Relaxed structures from a DFT study of a vacancy of O next to a vacancy of O in Ga2O3 (C2/m)

They can include metastable forms and reference structures, such as a clean host or a free molecule. Learned potentials proposed many of the starting structures, and made any amorphous part.

A periodic cell (Ga68O100), relaxed in r2SCAN:
168
Lattice="-3.3555 -4.5596 -11.2827 -1.3864 -12.1589 5.6413 -10.8701 6.0794 -5.6413" pbc="T T T"
Ga -13.526 -1.515 -15.259
Ga -13.532 1.522 -15.264
O -13.042 -4.566 -13.489
O -13.052 -1.521 -13.483
O -13.049 1.524 -13.497
Ga -10.177 -2.986 -12.947
Ga -10.174 0.115 -12.938
O -9.212 -4.532 -12.666
O -9.209 -1.448 -12.661
Ga -13.44 -6.072 -12.351
Ga -13.382 -3.047 -12.319
Ga -13.38 0.007 -12.325
O -11.53 -6.126 -11.64
O -5.406 -4.559 -11.643
O -11.505 -3.054 -11.634
O -11.507 0.009 -11.635
O -13.665 -7.599 -10.938
O -7.449 -6.087 -10.929
O -13.557 -4.589 -10.917
O -7.462 -3.049 -10.929
O -13.554 -1.532 -10.914
Ga -11.866 -7.598 -10.278
Ga -11.658 -10.597 -10.222
Ga -5.578 -6.079 -10.232
Ga -11.653 -4.599 -10.22
Ga -5.589 -3.047 -10.239
Ga -11.667 -1.547 -10.22
Ga -11.667 1.517 -10.241
O -3.653 -6.077 -9.909
O -9.749 -4.705 -9.918
O -9.76 -1.592 -9.904
O -9.757 1.492 -9.899
Ga -8.868 -8.851 -9.66
Ga -8.87 -6.356 -9.659
Ga -8.795 -3.155 -9.627
Ga -8.792 -0.053 -9.618
O -12.009 -12.106 -9.075
O -11.961 -9.059 -9.081
O -5.898 -7.601 -9.062
O -11.966 -6.137 -9.079
O -5.92 -4.564 -9.068
O -12.005 -3.089 -9.072
O -5.917 -1.519 -9.081
O -12.008 -0.021 -9.076
O -12.015 3.029 -9.07
O -8.35 -12.11 -7.852
O -8.39 -9.062 -7.844
O -8.394 -6.14 -7.842
O -8.346 -3.093 -7.848
O -8.327 -0.031 -7.843
Ga -5.456 -10.636 -7.303
Ga -11.485 -8.843 -7.264
Ga -5.364 -7.603 -7.312
Ga -11.488 -6.348 -7.263
Ga -5.437 -4.562 -7.3
Ga -11.563 -3.148 -7.29
Ga -5.443 -1.525 -7.306
Ga -11.559 -0.048 -7.296
Ga -11.554 3.017 -7.295
O -4.472 -12.161 -7.021
O -10.607 -10.494 -7.006
O -4.421 -9.142 -7.007
O -4.418 -6.067 -7.01
O -10.606 -4.699 -7.001
O -4.446 -3.042 -7.014
O -10.589 -1.59 -7.01
O -10.571 1.488 -7.006
O -10.57 4.553 -7.024
Ga -8.688 -13.652 -6.703
Ga -8.703 -10.599 -6.704
Ga -8.697 -4.602 -6.701
Ga -2.521 -3.041 -6.691
Ga -8.679 -1.554 -6.697
Ga -8.663 1.505 -6.69
Ga -8.489 -7.601 -6.645
O -6.801 -13.667 -6.009
O -6.798 -10.61 -6.006
O -12.906 -9.112 -5.994
O -6.69 -7.599 -5.985
O -12.913 -6.089 -5.995
O -6.786 -4.586 -6.003
O -6.787 -1.536 -6.007
O -6.782 1.525 -6.003
O -8.85 -12.144 -5.289
O -8.825 -9.072 -5.283
O -8.82 -6.124 -5.28
O -2.693 -4.56 -5.28
O -8.841 -3.064 -5.284
O -2.723 -1.522 -5.285
O -8.832 -0.005 -5.279
O -8.826 3.056 -5.275
Ga -6.973 -12.152 -4.604
Ga -6.915 -9.126 -4.572
Ga -13.09 -7.61 -4.603
Ga -6.91 -6.064 -4.571
Ga -6.95 -3.037 -4.607
Ga -6.95 0.015 -4.591
Ga -6.935 3.074 -4.585
O -5.067 -15.211 -4.272
O -5.064 -12.136 -4.275
O -5.013 -9.117 -4.261
O -11.144 -7.614 -4.347
O -5.01 -6.069 -4.26
O -11.159 -4.571 -4.258
O -5.043 -3.033 -4.258
O -11.163 -1.519 -4.259
O -5.042 0.032 -4.275
O -11.164 1.524 -4.257
Ga -4.121 -13.675 -3.97
Ga -4.029 -10.642 -3.979
Ga -10.169 -9.137 -3.977
Ga -4.022 -7.593 -3.969
Ga -10.173 -6.095 -3.984
Ga -4.025 -4.541 -3.978
Ga -10.178 -3.043 -3.982
Ga -4.06 -1.497 -3.986
Ga -10.173 0.004 -3.98
O -7.313 -10.633 -3.434
O -7.274 -7.595 -3.437
O -7.295 -4.55 -3.43
O -7.291 -1.517 -3.437
O -7.287 1.551 -3.439
O -3.587 -13.677 -2.22
O -3.575 -10.64 -2.207
O -9.709 -9.122 -2.203
O -3.572 -7.591 -2.195
O -9.705 -6.089 -2.211
O -3.576 -4.546 -2.203
O -9.725 -3.044 -2.204
O -3.598 -1.51 -2.212
O -3.605 1.54 -2.206
Ga -6.827 -10.643 -1.661
Ga -6.822 -7.596 -1.658
Ga -6.827 -4.545 -1.657
Ga -6.83 -1.502 -1.664
O -5.836 -12.163 -1.384
O -5.836 -9.121 -1.381
O -5.841 -6.068 -1.382
O -11.989 -4.57 -1.381
O -5.855 -3.025 -1.294
Ga -10.09 -4.575 -1.069
Ga -3.915 -12.158 -1.047
Ga -3.924 -9.117 -1.044
Ga -10.05 -7.602 -1.034
Ga -3.927 -6.062 -1.031
Ga -3.909 -3.029 -1.038
Ga -3.946 0.003 -1.04
O -2.036 -9.135 -0.355
O -8.159 -7.575 -0.356
O -2.027 -6.086 -0.354
O -8.18 -4.515 -0.36
O -2.02 -3.038 -0.355
O -4.102 -10.632 0.355
O -4.093 -7.584 0.356
O -10.214 -6.053 0.363
O -4.087 -4.55 0.354
Ga -2.203 -10.656 1.032
Ga -2.205 -7.601 1.045
Ga -2.215 -4.561 1.048
O -6.411 -9.05 1.369
O -6.393 -5.94 1.361
Ga -5.437 -7.491 1.65
Ga -5.441 -10.591 1.656
O -2.553 -12.173 2.204
O -2.558 -9.127 2.196
O -2.555 -6.079 2.208
Ga -2.104 -12.177 3.979
Ga -2.108 -9.126 3.97
